Relaxed point defects in Ba3SrAl8 (P4/mmm)

Each is one defect in a periodic cell, named by the atoms that it adds and removes. Nearby atoms may have rearranged, and its site needn't be the most stable one. Unless it was free, the lattice is the bulk crystal's, which may come from another functional.

One interstitial H atom (Al16Ba6HSr2), relaxed in r2SCAN with the lattice free:
25
Lattice="-4.5461 -4.5564 0 -9.0921 0 0 22.7303 0 -16.8719" pbc="T T T"
Ba 13.681 -0.001 -16.866
Ba 18.212 -0.001 -16.866
Al 11.401 -2.269 -15.49
Al 15.947 -2.288 -15.49
Al 9.128 -2.279 -14.008
Al 13.674 -2.279 -14.008
Al 11.401 -0.001 -13.999
Al 15.947 -0.001 -14.019
Al 9.104 -0.001 -12.437
Al 13.697 -0.001 -12.437
Ba 6.855 -2.32 -11.296
Ba 11.401 -2.238 -11.296
Sr 4.703 -0.001 -8.296
Sr 9.007 -0.001 -8.296
H 6.855 -0.001 -7.247
Ba 2.309 -2.375 -5.599
Ba -2.237 -2.182 -5.599
Al 0.082 -0.001 -4.393
Al 4.535 -0.001 -4.393
Al -4.511 -2.279 -2.835
Al 0.036 -2.279 -2.835
Al -2.237 -0.001 -2.845
Al 2.309 -0.001 -2.814
Al -6.784 -2.29 -1.346
Al -2.237 -2.267 -1.346
